Relaxed crystal structures

SrCu2SiS4 (P3121), relaxed in r2SCAN:
{"group": "P3_121", "cell": {"a": 6.059, "c": 15.057}, "sites": [["Sr", "3a", 0.4478, 0, "1/3"], ["Si", "3b", 0.2829, 0, "5/6"], ["Cu", "6c", 0.583, 0.6577, 0.7548], ["S", "6c", 0.4827, 0.9683, 0.7221], ["S", "6c", 0.9085, 0.6756, 0.8379]]}

CuBS2 (Pna21), relaxed in r2SCAN:
{"group": "Pna2_1", "cell": {"a": 11.425, "b": 7.003, "c": 5.635}, "sites": [["B", "4a", 0.9063, 0.2882, -0.0027], ["B", "4a", 0.1613, 0.4745, 0], ["Cu", "4a", 0.9241, 0.7721, 0.0063], ["Cu", "4a", 0.1552, -0.0228, 0.0131], ["S", "4a", 0.8969, 0.3005, 0.3452], ["S", "4a", 0.9307, 0.7464, 0.4043], ["S", "4a", 0.1634, 0.4964, 0.3489], ["S", "4a", 0.1722, 0.9503, 0.4045]]}

CuBS2 (P21), relaxed in r2SCAN:
{"group": "P2_1", "cell": {"a": 6.977, "b": 5.639, "c": 12.169, "beta": 109.5}, "sites": [["B", "2a", 0.1461, 0, 0.034], ["B", "2a", 0.5508, -0.0014, 0.2837], ["B", "2a", 0.9053, -0.0012, 0.5317], ["B", "2a", 0.2463, -0.0004, 0.7823], ["Cu", "2a", 0.6499, 0.0108, 0.037], ["Cu", "2a", 0.0423, 0.0088, 0.2915], ["Cu", "2a", 0.4052, 0.0104, 0.548], ["Cu", "2a", 0.7541, 0.0124, 0.7897], ["S", "2a", 0.1148, 0.3492, 0.0288], ["S", "2a", 0.5554, 0.3461, 0.2722], ["S", "2a", 0.9109, 0.347, 0.5315], ["S", "2a", 0.2744, 0.3472, 0.7859], ["S", "2a", 0.6801, 0.4032, 0.0534], ["S", "2a", 1.0299, 0.4036, 0.3055], ["S", "2a", 0.3799, 0.406, 0.5509], ["S", "2a", 0.734, 0.4053, 0.7992]]}

CuBSeS (Pna21), relaxed in r2SCAN:
{"group": "Pna2_1", "cell": {"a": 5.854, "b": 7.193, "c": 5.859}, "sites": [["B", "4a", 0.072, 0.1361, 0], ["Cu", "4a", 0.0746, 0.6138, 0.0306], ["Se", "4a", 0.0577, 0.1046, 0.3588], ["S", "4a", 0.1055, 0.6486, 0.4098]]}
